Relaxed point defects in Ga2Si2O7 (P21/c)

Each is one defect in a periodic cell, named by the atoms that it adds and removes. Nearby atoms may have rearranged, and its site needn't be the most stable one. Unless it was free, the lattice is the bulk crystal's, which may come from another functional.

One interstitial Ga atom (Ga17O56Si16, charge +1), loosely relaxed in r2SCAN:
89
Lattice="-8.2912 0 -5.4146 1.1884 -9.4138 -5.3958 -1.1884 -9.4138 5.3958" pbc="T T T"
O -7.101 -7.417 -9.2
O -5.863 -12.133 -8.081
O -7.707 -14.039 -8.046
Ga -6.246 -7.709 -7.333
O -6.59 -9.48 -7.228
O -3.777 -11.392 -7.051
O -7.63 -16.096 -6.449
Si -2.654 -10.429 -6.386
O -7.46 -6.557 -6.424
Ga -5.13 -12.412 -6.212
Si -7.475 -10.363 -6.23
O -4.616 -4.939 -6.172
O -3.416 -9.304 -5.486
O -6.49 -11.367 -5.362
O -1.687 -11.273 -5.358
O -5.475 -7.59 -5.428
O -6.317 -2.047 -5.445
O -7.924 -0.184 -5.086
Ga -2.102 -7.345 -5.035
O -2.306 -13.953 -4.671
Ga -6.863 -15.833 -4.627
O -7.154 -14.03 -4.61
Si 0.391 -8.642 -4.554
Ga -6.744 -6.404 -4.593
Si -4.525 -8.568 -4.516
O -6.991 -4.597 -4.501
O -4.338 -12.201 -4.386
O -4.269 -2.687 -4.318
O -3.473 -7.588 -3.729
O -8.176 -7.382 -3.717
Si -3.262 -13.185 -3.634
Si -8.058 -13.148 -3.629
O -5.415 -9.483 -3.586
Si -7.984 -3.71 -3.606
Si -3.206 -3.689 -3.605
O -5.432 -18.711 -3.547
Ga -5.705 -11.259 -3.459
O -0.67 -9.305 -3.54
Ga -5.681 -1.684 -3.51
Ga -0.967 -11.108 -3.422
O -4.07 -4.824 -2.875
O 0.308 -4.799 -2.945
O -6.124 -16.033 -2.77
O -1.334 -15.899 -2.783
O -4.137 -14.243 -2.804
O -6.014 -6.675 -2.758
O -7.058 -12.339 -2.621
O -2.298 -12.269 -2.642
O -2.244 -2.879 -2.55
O -1.401 -6.577 -2.445
Ga -2.313 -17.502 -2.316
O -2.998 -0.379 -2.199
Si -4.988 -15.228 -1.863
O -7.668 -9.505 -1.913
O -2.963 -9.537 -1.943
Ga -7.406 -7.696 -1.912
Ga -2.71 -7.734 -1.914
Si -5.038 -5.66 -1.892
Si -0.326 -15.053 -1.817
O -4.846 -11.508 -1.68
Si -0.36 -5.668 -1.659
O -0.258 -11.326 -1.603
O -3.955 -16.375 -1.331
O -4.039 -6.653 -1.058
Si -3.918 -10.353 -0.95
O -5.981 -4.773 -0.958
Si -8.466 -10.444 -0.892
O -1.2 -14.157 -0.735
Ga -6.14 -12.564 -0.725
Ga -1.646 -12.297 -0.709
Ga -1.515 -2.957 -0.698
O -1.06 -4.707 -0.62
O -1.73 -17.637 -0.458
O -4.978 -9.411 -0.22
O -6.689 -7.451 -0.042
O -1.944 -7.522 0.01
O -2.878 -11.07 0.112
O -0.09 -9.461 0.171
O -3.36 -13.58 0.654
Ga -3.271 -6.34 0.708
Si -5.715 -8.455 0.83
Ga -2.11 -14.904 0.875
Si -0.956 -8.384 0.979
O -0.82 -12.092 1.093
O -0.769 -2.697 1.087
O -4.528 -7.553 1.519
Ga -2.223 -11.014 2.03
O -1.938 -9.146 2.052
O -1.37 -11.292 3.78

One interstitial Ga atom (Ga17O56Si16, charge +2, atomic moments summing to 0.8 μB), loosely relaxed in r2SCAN:
89
Lattice="-8.2912 0 -5.4146 1.1884 -9.4138 -5.3958 -1.1884 -9.4138 5.3958" pbc="T T T"
O -7.105 -9.361 -10.679
O -7.05 -7.392 -9.097
O -5.802 -12.247 -8.071
O -6.521 -9.487 -7.288
Ga -6.238 -7.693 -7.313
O -1.689 -9.502 -7.201
O -3.675 -11.399 -7.051
O -7.621 -16.114 -6.452
O -7.641 -6.719 -6.42
Si -7.367 -10.425 -6.323
Ga -5.041 -12.506 -6.224
Si -2.674 -10.4 -6.226
O -6.361 -11.38 -5.439
O -3.59 -9.4 -5.398
O -5.495 -7.497 -5.445
O -0.775 -7.511 -5.412
O -1.65 -11.317 -5.341
O -6.316 -1.86 -5.313
O -8.203 -9.578 -5.175
Ga -6.837 -15.9 -4.64
O -6.956 -14.089 -4.595
Ga -6.826 -6.393 -4.64
Ga -2.118 -6.404 -4.617
O -7.043 -4.593 -4.617
Si -4.532 -8.447 -4.504
O -4.235 -12.2 -4.44
Si 0.192 -8.409 -4.42
O -4.255 -2.763 -4.345
O -8.212 -7.438 -3.751
O -3.499 -7.419 -3.752
Si -7.986 -13.286 -3.708
Si -3.204 -13.209 -3.649
Ga -5.573 -11.175 -3.6
O -5.481 -9.349 -3.568
Si -7.986 -3.755 -3.627
Si -3.222 -3.789 -3.559
O -5.333 -18.775 -3.513
Ga -0.911 -11.125 -3.466
O -0.712 -9.31 -3.47
Ga -5.626 -1.735 -3.428
Ga -8.71 -10.787 -3.247
O -6.053 -16.084 -2.767
O -4.134 -14.179 -2.771
O -7.162 -12.079 -2.841
O -6.08 -6.655 -2.754
O -2.253 -12.259 -2.699
O -1.352 -6.628 -2.739
O -4.173 -4.765 -2.726
O 0.594 -4.767 -2.729
O -2.316 -2.785 -2.608
O -2.988 -9.543 -2.086
Ga -2.699 -7.75 -1.994
Ga -2.717 -17.044 -1.889
Si -5.102 -15.082 -1.871
O -7.823 -9.569 -1.921
Ga -7.444 -7.7 -1.943
Si -0.351 -15.077 -1.809
O -4.94 -11.455 -1.783
Si -5.077 -5.729 -1.822
Si -0.351 -5.696 -1.815
O -0.184 -11.363 -1.65
Si -3.891 -10.389 -1.083
O -4.036 -6.738 -1.051
O -4.083 -16.068 -1.035
O -6.074 -14.182 -0.968
O -1.244 -14.206 -0.806
Ga -1.587 -12.406 -0.781
O -5.989 -4.883 -0.821
O -1.25 -4.817 -0.83
Ga -1.513 -3.022 -0.802
Ga -6.19 -12.409 -0.719
Si -8.606 -10.379 -0.695
O -4.866 -9.405 -0.238
O -2.927 -11.264 -0.093
O -6.724 -7.6 -0.073
O -1.965 -7.643 -0.063
Ga -3.283 -6.445 0.737
O -3.492 -14.015 0.817
Si -5.68 -8.505 0.826
O -3.466 -4.644 0.758
Si -0.917 -8.443 0.863
O -0.705 -12.207 0.969
O -0.705 -2.711 1.017
O -4.599 -7.542 1.615
Ga -3.442 -10.438 1.888
O -1.733 -9.44 1.9
O -2.531 -6.624 2.658
O -0.613 -4.73 2.667
O -1.259 -11.378 3.83

One interstitial Si atom (Ga16O56Si17, charge +4), loosely relaxed in r2SCAN:
89
Lattice="-8.2912 0 -5.4146 1.1884 -9.4138 -5.3958 -1.1884 -9.4138 5.3958" pbc="T T T"
O -6.983 -7.408 -9.147
O -4.193 -9.323 -8.822
O -5.805 -12.243 -8.052
Ga -6.198 -7.653 -7.337
O -6.544 -9.432 -7.184
O -3.649 -11.421 -7.056
O -7.521 -16.079 -6.467
O -7.614 -6.704 -6.418
Si -2.622 -10.381 -6.331
Ga -4.98 -12.545 -6.199
Si -7.302 -10.449 -6.25
O -3.469 -9.307 -5.517
O -5.422 -7.432 -5.486
O -6.29 -11.428 -5.436
O -1.551 -11.22 -5.42
O 1.142 -9.383 -5.355
O -0.767 -7.534 -5.441
O -8.084 -9.733 -4.912
Ga -6.772 -15.862 -4.67
Ga -6.766 -6.371 -4.657
O -6.928 -14.027 -4.58
Si -4.444 -8.408 -4.583
Ga -2.083 -6.381 -4.639
O -6.979 -4.566 -4.623
O -4.164 -12.16 -4.415
Si 0.218 -8.405 -4.439
O -4.245 -2.718 -4.295
O -8.174 -7.443 -3.756
O -3.432 -7.41 -3.767
Si -7.978 -13.237 -3.714
O -5.392 -9.314 -3.651
Si -3.135 -13.178 -3.635
Ga -5.503 -11.12 -3.613
Si -7.956 -3.746 -3.647
Ga -0.841 -11.097 -3.47
O -0.684 -9.282 -3.451
Si -3.218 -3.79 -3.549
Ga -5.674 -1.704 -3.385
Si -8.656 -10.8 -3.243
O -7.233 -11.875 -2.952
O -6.003 -16.046 -2.819
O -6.02 -6.647 -2.763
O -1.294 -6.601 -2.757
O -8.819 -14.147 -2.73
O -4.066 -14.113 -2.733
O -2.198 -12.205 -2.682
O -4.127 -4.737 -2.655
O -2.288 -2.72 -2.677
O -7.881 -9.596 -2.075
O -3.063 -9.486 -1.988
Ga -7.383 -7.694 -1.984
Ga -2.636 -7.722 -2.015
Ga -2.702 -17.03 -1.894
Si -5.065 -15.041 -1.898
Si -0.299 -15.065 -1.811
Si -5.029 -5.745 -1.791
Si -0.305 -5.669 -1.821
O -5.037 -11.298 -1.692
O -0.177 -11.305 -1.582
O -6.087 -14.123 -1.059
O -4.06 -16.031 -1.045
Si -3.879 -10.382 -0.992
O -3.978 -6.757 -1.027
O -1.225 -4.772 -0.869
O -1.147 -14.184 -0.761
Ga -1.547 -12.404 -0.785
Si -8.588 -10.363 -0.751
O -5.957 -4.927 -0.773
Ga -1.48 -2.99 -0.828
Ga -6.179 -12.401 -0.629
O -6.658 -7.729 -0.119
O -2.92 -11.309 -0.035
O -1.921 -7.725 -0.027
O -7.484 -11.202 0.066
O -4.544 -9.57 0.333
O -3.506 -13.995 0.8
Ga -3.227 -6.424 0.756
O -3.394 -4.617 0.778
Si -0.848 -8.481 0.89
Si -5.671 -8.47 0.963
O -0.645 -2.672 0.975
O -0.766 -12.098 1.092
O -4.624 -7.422 1.657
Ga -3.383 -10.509 1.756
O -1.662 -9.633 1.86
O -0.62 -4.714 2.613
O -2.476 -6.641 2.676
O -4.081 -9.545 3.315
O -1.152 -11.372 3.666

One interstitial Si atom (Ga16O56Si17, charge +3, atomic moments summing to 0.8 μB), loosely relaxed in r2SCAN:
89
Lattice="-8.2912 0 -5.4146 1.1884 -9.4138 -5.3958 -1.1884 -9.4138 5.3958" pbc="T T T"
O -7.094 -9.346 -10.725
O -7 -7.366 -9.119
O -5.769 -12.235 -8.065
O -6.473 -9.469 -7.295
Ga -6.186 -7.671 -7.328
O -3.617 -11.399 -7.042
O -7.563 -16.047 -6.458
O -7.597 -6.71 -6.423
Si -7.282 -10.423 -6.323
Ga -4.966 -12.528 -6.223
Si -2.625 -10.372 -6.233
O -6.289 -11.403 -5.466
O -5.453 -7.474 -5.453
O -3.552 -9.383 -5.405
O -1.594 -11.288 -5.345
O -8.043 -9.613 -5.092
Ga -6.79 -15.834 -4.646
Ga -6.785 -6.389 -4.634
Ga -2.097 -6.392 -4.613
O -6.978 -4.587 -4.604
O -6.926 -14.001 -4.547
Si -4.49 -8.425 -4.511
O -4.185 -12.198 -4.431
Si 0.229 -8.374 -4.433
O -4.219 -2.745 -4.297
Si -8.015 -13.224 -3.719
Si -3.141 -13.204 -3.655
O -8.188 -7.436 -3.735
O -3.458 -7.408 -3.746
Ga -5.525 -11.143 -3.642
O -5.435 -9.328 -3.57
Si -7.941 -3.736 -3.643
O -5.296 -18.752 -3.491
Ga -0.851 -11.093 -3.469
O -0.668 -9.277 -3.474
Si -3.189 -3.795 -3.53
Ga -5.607 -1.704 -3.387
Si -8.682 -10.822 -3.136
O -7.258 -11.877 -2.929
O -6.006 -16.057 -2.796
O -4.046 -14.181 -2.763
O -1.334 -15.982 -2.696
O -8.871 -14.134 -2.745
O -2.185 -12.25 -2.709
O -6.03 -6.664 -2.748
O -1.317 -6.607 -2.728
O -4.132 -4.754 -2.68
O -2.259 -2.786 -2.603
O -2.973 -9.546 -2.094
O -7.852 -9.61 -2.01
Ga -2.644 -7.761 -1.997
Ga -2.711 -17.023 -1.888
Si -5.063 -15.053 -1.891
Ga -7.413 -7.681 -1.945
Si -0.319 -15.016 -1.794
O -4.95 -11.451 -1.802
Si -5.029 -5.75 -1.799
Si -0.309 -5.684 -1.809
O -2.835 -0.071 -1.821
O -0.161 -11.309 -1.621
O -6.077 -14.127 -1.057
Si -3.905 -10.371 -1.108
O -4.076 -16.049 -1.024
O -3.97 -6.75 -1.039
Ga -1.581 -12.344 -0.793
O -5.964 -4.912 -0.803
O -1.19 -4.813 -0.801
Ga -1.512 -3.038 -0.785
O -1.116 -14.112 -0.724
Si -8.566 -10.37 -0.687
Ga -6.119 -12.395 -0.641
O -4.885 -9.42 -0.244
O -2.952 -11.25 -0.095
O -6.719 -7.616 -0.08
O -1.933 -16.891 -0.019
O -1.926 -7.74 -0.017
O -7.463 -11.247 0.083
O -3.414 -4.635 0.734
O -3.488 -14.001 0.807
Si -5.654 -8.49 0.831
Ga -3.22 -6.444 0.751
Si -0.814 -8.493 0.866
O -0.623 -2.659 0.975
O -0.772 -12.044 1.109
O -4.56 -7.53 1.604
Ga -3.415 -10.47 1.84
O -1.55 -9.625 1.884
O -0.623 -4.683 2.623
O -1.163 -11.367 3.737

O in place of one Ga atom (Ga15O57Si16, charge +1, atomic moments summing to 1.7 μB), loosely relaxed in r2SCAN:
88
Lattice="-8.2912 0 -5.4146 1.1884 -9.4138 -5.3958 -1.1884 -9.4138 5.3958" pbc="T T T"
O -6.993 -7.423 -9.127
O -7.693 -14.112 -8.098
O -5.8 -12.182 -8.092
O -6.424 -8.17 -7.458
O -6.504 -9.47 -7.427
O -3.656 -11.394 -7.088
O -7.582 -16.11 -6.43
Si -7.473 -10.393 -6.251
Si -2.646 -10.358 -6.307
O -7.755 -6.636 -6.282
O -4.845 -4.841 -6.312
Ga -5.009 -12.407 -6.2
O -6.311 -11.176 -5.451
O -1.638 -11.289 -5.381
O -3.568 -9.439 -5.378
O -5.444 -7.502 -5.368
O -0.708 -7.543 -5.405
O -6.38 -1.919 -5.412
Ga -6.766 -15.822 -4.661
O -7.102 -14.02 -4.643
O -2.338 -14.01 -4.591
Ga -2.066 -6.453 -4.597
Ga -6.768 -6.439 -4.644
O -7.014 -4.619 -4.579
Si -4.479 -8.453 -4.482
Si 0.284 -8.481 -4.505
O -4.309 -12.186 -4.357
O -4.272 -2.793 -4.417
O -3.41 -7.467 -3.712
O -8.181 -7.421 -3.715
Si -7.992 -13.16 -3.621
Si -3.203 -13.127 -3.583
Si -7.956 -3.756 -3.616
Si -3.228 -3.776 -3.611
O -5.39 -18.771 -3.527
Ga -5.61 -11.102 -3.457
Ga -0.875 -11.13 -3.523
O -5.369 -9.317 -3.463
O -0.547 -9.344 -3.453
Ga -5.599 -1.747 -3.53
O -5.833 -15.785 -2.97
O -6.963 -12.237 -2.717
O -2.205 -12.162 -2.7
O -6.057 -6.611 -2.719
O -1.311 -6.62 -2.733
O -4.15 -4.706 -2.688
O 0.592 -4.711 -2.69
O -2.243 -2.81 -2.708
O -3.942 -14.01 -2.48
Ga -2.645 -17.132 -1.934
O -7.638 -9.53 -1.932
O -2.883 -9.507 -1.885
Ga -7.389 -7.724 -1.943
Ga -2.676 -7.7 -1.899
O -2.904 -0.095 -1.898
Si -4.949 -15.051 -1.808
Si -0.316 -15.086 -1.795
Si -5.08 -5.667 -1.799
Si -0.357 -5.655 -1.806
O -4.861 -11.381 -1.665
O -0.113 -11.399 -1.666
O -4.022 -16.141 -1.031
O -4.043 -6.672 -1.02
Si -8.554 -10.385 -0.942
Si -3.81 -10.369 -0.909
O -1.315 -4.781 -0.862
O -1.235 -14.226 -0.799
Ga -6.232 -12.416 -0.823
Ga -1.518 -12.437 -0.803
O -6.011 -4.798 -0.821
Ga -1.493 -2.978 -0.804
O -6.65 -7.559 -0.056
O -2.83 -11.328 0.012
O -9.446 -9.422 -0.012
O -4.704 -9.418 0.021
O -0.005 -9.326 -0.039
O -1.956 -7.503 -0.003
O -3.529 -14.065 0.78
Ga -3.289 -6.395 0.776
Si -5.667 -8.481 0.893
Si -0.934 -8.4 0.919
O -0.703 -12.126 1.009
O -0.71 -2.757 1.012
O -4.662 -7.427 1.676
Ga -2.089 -11.116 1.895
O -1.822 -9.321 1.878
O -2.511 -6.603 2.674
O -1.317 -11.383 3.709

O in place of one Ga atom (Ga15O57Si16, charge +3, atomic moments summing to 1.7 μB), loosely relaxed in r2SCAN:
88
Lattice="-8.2912 0 -5.4146 1.1884 -9.4138 -5.3958 -1.1884 -9.4138 5.3958" pbc="T T T"
O -7.567 -4.781 -8.054
O -5.943 -7.343 -8.034
O -7.098 -9.668 -7.813
O -3.661 -11.389 -7.044
O -7.491 -16.067 -6.517
Si -7.595 -10.443 -6.368
Si -2.662 -10.351 -6.252
O -7.712 -6.71 -6.306
Ga -5.071 -12.367 -6.207
O -4.854 -4.843 -6.2
O -6.341 -11.08 -5.575
O -3.582 -9.404 -5.361
O -5.322 -7.348 -5.371
O -6.365 -1.969 -5.381
Ga -6.267 -15.321 -5.251
O -1.647 -11.221 -5.251
O -0.649 -7.662 -5.19
O -7.033 -13.811 -4.7
Ga -6.776 -6.417 -4.653
O -2.426 -14.036 -4.617
O -7.101 -4.615 -4.616
Si -4.452 -8.399 -4.47
Ga -1.98 -6.435 -4.537
O -2.311 -4.64 -4.54
O -4.393 -12.186 -4.383
Si 0.53 -8.417 -4.413
O -4.23 -2.759 -4.393
O -7.934 -16.583 -3.792
O -8.141 -7.483 -3.772
O -3.364 -7.455 -3.678
Si -3.359 -13.217 -3.607
Si -7.971 -13.139 -3.586
Si -7.992 -3.753 -3.605
Si -3.223 -3.748 -3.561
Ga -5.666 -11.052 -3.47
O -5.434 -9.247 -3.514
Ga -5.584 -1.758 -3.512
Ga -0.997 -11.329 -3.397
O -0.084 -9.38 -3.142
O -6.026 -15.955 -2.921
O -4.281 -14.221 -2.743
O 0.513 -14.077 -2.69
O -6.975 -12.196 -2.682
O -6.061 -6.59 -2.748
O -1.259 -6.618 -2.687
O -6.95 -2.856 -2.682
O -2.384 -12.344 -2.619
O -4.205 -4.629 -2.634
O -2.254 -2.792 -2.624
Ga -2.669 -17.172 -1.995
Ga -7.357 -7.81 -2.036
O -7.6 -9.592 -1.934
O -2.8 -9.551 -1.933
Ga -2.641 -7.714 -1.867
O -2.901 -0.118 -1.854
Si -0.342 -15.104 -1.804
Si -5.059 -5.698 -1.821
Si -0.309 -5.64 -1.759
Si -5.043 -15.128 -1.671
O -4.849 -11.371 -1.703
O -0.305 -11.546 -1.6
O -3.959 -16.135 -0.994
O -4.023 -6.676 -1.036
Si -8.501 -10.407 -0.899
Si -3.774 -10.382 -0.939
Ga -6.19 -12.414 -0.803
O -6.078 -4.876 -0.79
O -1.263 -4.741 -0.833
O -1.277 -14.351 -0.734
Ga -1.639 -12.574 -0.654
Ga -1.506 -2.932 -0.748
O -4.659 -9.371 -0.064
O -0.114 -9.418 -0.073
O -6.567 -7.529 -0.139
O -1.93 -7.483 -0.012
O -2.871 -11.334 0.056
O -9.247 -9.368 0.098
Si -5.644 -8.491 0.841
Ga -3.291 -6.412 0.777
Si -0.945 -8.445 0.897
O -0.789 -12.183 1.103
O -0.735 -2.711 1.068
O -4.665 -7.445 1.662
O -6.57 -9.367 1.804
O -1.859 -9.285 1.907
Ga -2.118 -11.08 1.957
O -2.518 -6.64 2.683
O -1.356 -11.312 3.786

O in place of one Ga atom (Ga15O57Si16, charge -1), loosely relaxed in r2SCAN:
88
Lattice="-8.2912 0 -5.4146 1.1884 -9.4138 -5.3958 -1.1884 -9.4138 5.3958" pbc="T T T"
O -6.902 -7.664 -9.095
O -7.677 -14.122 -8.066
O -5.809 -12.184 -8.062
O -6.51 -9.64 -7.693
O -6.594 -8.182 -7.715
O -1.686 -9.461 -7.203
O -3.67 -11.357 -7.069
O -7.545 -16.102 -6.366
Si -7.386 -10.341 -6.416
Si -2.645 -10.344 -6.275
O -7.769 -6.567 -6.259
Ga -5.014 -12.393 -6.182
O -4.864 -4.849 -6.232
O -8.231 -9.298 -5.574
O -6.312 -11.156 -5.481
O -1.657 -11.331 -5.383
O -6.393 -1.907 -5.403
O -3.552 -9.458 -5.306
O -5.426 -7.518 -5.348
O -7.137 -14.008 -4.674
Ga -6.755 -6.406 -4.745
Ga -6.635 -15.77 -4.606
Ga -2.083 -6.42 -4.581
O -2.371 -14.046 -4.52
Si 0.21 -8.542 -4.522
Si -4.484 -8.438 -4.454
O -6.987 -4.585 -4.536
O -4.294 -2.763 -4.389
O -4.335 -12.201 -4.332
O -3.402 -7.457 -3.68
O -8.127 -7.446 -3.726
Si -8.003 -13.176 -3.624
Si -7.955 -3.759 -3.595
Si -3.238 -3.734 -3.591
Si -3.256 -13.159 -3.533
Ga -0.905 -11.176 -3.516
Ga -5.647 -11.097 -3.467
O -0.71 -9.374 -3.538
Ga -5.632 -1.715 -3.509
O -5.363 -9.315 -3.423
O -5.815 -15.869 -2.986
O -6.985 -12.235 -2.719
O -2.244 -12.177 -2.676
O -6.037 -6.578 -2.706
O -1.294 -6.625 -2.725
O 0.544 -4.69 -2.697
O -2.266 -2.728 -2.717
O -4.147 -4.645 -2.635
O -4.028 -14.005 -2.436
Ga -7.366 -7.703 -1.952
Ga -2.679 -17.069 -1.908
O -7.644 -9.508 -1.904
O -2.875 -9.51 -1.871
Ga -2.643 -7.699 -1.892
Si -5.078 -15.092 -1.819
Si -5.062 -5.652 -1.777
Si -0.293 -15.093 -1.744
O -4.888 -11.38 -1.659
O -0.117 -11.406 -1.69
Si -0.364 -5.647 -1.748
O -4.039 -16.108 -0.999
O -4.01 -6.653 -1.013
Si -8.561 -10.389 -0.949
Si -3.818 -10.379 -0.918
O -1.411 -4.744 -0.913
O -1.251 -14.217 -0.809
Ga -6.237 -12.461 -0.8
Ga -1.493 -12.422 -0.798
O -5.999 -4.791 -0.789
Ga -1.501 -2.96 -0.827
O -6.593 -7.555 -0.077
O -0.066 -0.053 -0.053
O -1.859 -16.883 0.018
O -2.84 -11.345 0
O -4.692 -9.417 0.007
O -1.922 -7.506 -0.01
O -3.514 -14.034 0.843
Si -0.847 -8.411 0.849
Ga -3.233 -6.413 0.796
Si -5.622 -8.459 0.899
O -0.705 -12.128 1
O -0.718 -2.772 1.021
O -4.56 -7.468 1.664
O -1.73 -9.347 1.807
Ga -2.076 -11.115 1.87
O -6.508 -9.353 1.872
O -2.462 -6.62 2.712
O -1.3 -11.4 3.686

O in place of one Ga atom (Ga15O57Si16, charge -3), loosely relaxed in r2SCAN:
88
Lattice="-8.2912 0 -5.4146 1.1884 -9.4138 -5.3958 -1.1884 -9.4138 5.3958" pbc="T T T"
O -7.073 -7.258 -9.253
O -6.332 -10.315 -7.957
O -7.661 -4.657 -8.022
O -6.38 -9.042 -7.107
O -3.705 -11.375 -7.021
O -7.544 -16.022 -6.459
Si -7.263 -10.295 -6.448
O -7.802 -6.746 -6.35
Si -2.656 -10.353 -6.276
Ga -5.048 -12.462 -6.162
O -4.7 -14.243 -6.068
O -1.631 -11.295 -5.371
O -6.311 -11.242 -5.442
O -8.276 -9.501 -5.42
O -0.806 -7.521 -5.437
O -6.424 -1.855 -5.375
O -3.536 -9.415 -5.324
O -5.36 -7.394 -5.314
Ga -6.829 -6.471 -4.816
O -7.116 -13.956 -4.674
O -7.13 -4.661 -4.744
Ga -2.11 -6.389 -4.618
Ga -6.806 -15.8 -4.54
O -2.281 -14.029 -4.517
Si -4.476 -8.405 -4.472
Si 0.278 -8.352 -4.476
O -4.276 -12.18 -4.33
O -4.346 -2.706 -4.34
O -8.138 -7.476 -3.746
O -3.391 -7.452 -3.676
Si -7.966 -3.842 -3.673
Si -7.984 -13.15 -3.609
Si -3.282 -3.706 -3.596
Si -3.18 -13.126 -3.546
Ga -5.636 -11.095 -3.517
Ga -0.798 -11.069 -3.477
O -5.379 -9.301 -3.48
O -0.616 -9.267 -3.49
Ga -5.788 -1.654 -3.399
O -5.796 -15.807 -3.003
O -1.331 -6.538 -2.759
O -1.331 -16.044 -2.689
O -6.989 -12.171 -2.717
O -2.185 -12.123 -2.701
O -6.077 -6.528 -2.685
O -6.856 -3.154 -2.687
O -2.273 -2.749 -2.699
O -4.152 -4.66 -2.646
O -3.957 -13.983 -2.46
Ga -2.731 -17.094 -1.902
Si -5.067 -15.022 -1.853
O -7.666 -9.475 -1.896
O -2.868 -9.493 -1.898
Ga -7.393 -7.663 -1.933
Ga -2.595 -7.685 -1.914
O -2.925 -0.08 -1.868
Si -0.343 -15.076 -1.797
Si -5.054 -5.656 -1.761
Si -0.309 -5.676 -1.769
O -0.112 -11.36 -1.657
O -4.882 -11.339 -1.674
O -4.073 -16.065 -1.023
O -3.983 -6.663 -1.028
O -6.012 -14.152 -0.881
Si -8.594 -10.319 -0.909
Si -3.819 -10.334 -0.93
O -1.328 -4.757 -0.888
O -1.252 -14.167 -0.844
Ga -6.245 -12.364 -0.773
Ga -1.461 -12.354 -0.793
Ga -1.491 -2.972 -0.792
O -4.716 -9.344 -0.062
O -6.666 -7.54 -0.06
O -0.045 -18.776 -0.014
O -2.85 -11.292 0.006
O -1.922 -7.556 -0.008
O -3.563 -13.995 0.817
Ga -3.227 -6.42 0.792
Si -0.859 -8.481 0.864
Si -5.652 -8.423 0.88
O -0.661 -2.722 1.025
O -0.768 -12.158 1.051
O -4.574 -7.447 1.642
Ga -2.099 -11.097 1.906
O -6.438 -9.342 1.887
O -1.803 -9.316 1.87
O -0.699 -4.74 2.583
O -1.335 -11.34 3.73

O in place of one Ga atom (Ga15O57Si16, charge -5), loosely relaxed in r2SCAN:
88
Lattice="-8.2912 0 -5.4146 1.1884 -9.4138 -5.3958 -1.1884 -9.4138 5.3958" pbc="T T T"
O -7.072 -7.308 -9.241
O -6.454 -10.152 -7.971
O -7.71 -4.631 -8.039
O -3.761 -11.34 -7.024
O -7.559 -16.048 -6.476
Si -6.972 -10.155 -6.405
O -7.762 -6.72 -6.429
Si -2.648 -10.343 -6.311
Ga -5.031 -12.488 -6.136
O -4.685 -14.263 -5.99
O -5.893 -9.062 -5.806
O -6.378 -11.434 -5.387
O -1.651 -11.312 -5.417
O -3.423 -9.307 -5.398
O -6.475 -1.792 -5.353
O -5.122 -6.926 -5.085
Ga -6.813 -6.428 -4.904
O -7.13 -4.619 -4.775
Si -4.727 -8.488 -4.734
O -7.14 -14.007 -4.628
Ga -2.287 -6.483 -4.626
O -2.498 -4.658 -4.585
Ga -6.819 -15.842 -4.542
O -2.236 -14.021 -4.535
Si 0.23 -8.34 -4.5
O -4.223 -12.151 -4.325
O -4.411 -2.725 -4.334
O -8.071 -7.539 -3.85
O -3.404 -7.615 -3.693
Si -7.966 -3.847 -3.669
Si -7.984 -13.138 -3.598
Si -3.121 -13.096 -3.562
O -0.695 -9.253 -3.553
Si -3.354 -3.726 -3.607
Ga -5.642 -11.08 -3.539
O -5.284 -9.307 -3.39
Ga -0.65 -11.045 -3.337
Ga -6.072 -1.493 -3.278
O -5.767 -15.83 -3.045
O -1.366 -6.54 -2.768
O -7.021 -12.135 -2.707
O -2.129 -12.113 -2.711
O -6.875 -3.186 -2.656
O -2.294 -2.795 -2.731
O -6.153 -6.482 -2.618
O -4.188 -4.645 -2.581
O -3.912 -13.996 -2.517
Ga -7.411 -7.681 -1.98
Ga -2.656 -7.746 -1.999
Ga -2.737 -17.108 -1.913
Si -5.057 -14.993 -1.911
O -7.725 -9.479 -1.927
O -2.865 -0.11 -1.924
Si -0.349 -15.089 -1.814
O -2.789 -9.555 -1.792
Si -0.348 -5.674 -1.804
O -4.887 -11.368 -1.671
Si -5.081 -5.673 -1.725
O 0.02 -11.429 -1.626
O -4.078 -16.052 -1.095
O -6.046 -14.082 -1.043
O -4.006 -6.696 -1.029
O -1.231 -14.15 -0.876
Si -3.816 -10.389 -0.917
Si -8.648 -10.312 -0.927
O -1.331 -4.763 -0.88
Ga -1.365 -12.32 -0.799
Ga -1.532 -2.98 -0.785
Ga -6.27 -12.321 -0.725
O -0.053 -9.431 -0.322
O -0.121 -18.758 -0.071
O -2.015 -16.896 -0.059
O -4.724 -9.392 -0.057
O -6.688 -7.602 -0.07
O -1.903 -7.511 -0.06
O -2.876 -11.384 0.013
Si -0.82 -8.495 0.715
Ga -3.207 -6.42 0.761
Si -5.642 -8.442 0.869
O -0.667 -2.735 1.022
O -0.767 -12.155 1.056
O -4.553 -7.457 1.606
O -1.73 -9.363 1.731
Ga -2.138 -11.122 1.88
O -6.396 -9.322 1.93
O -0.684 -4.82 2.525
O -2.519 -6.651 2.693
O -1.376 -11.345 3.714
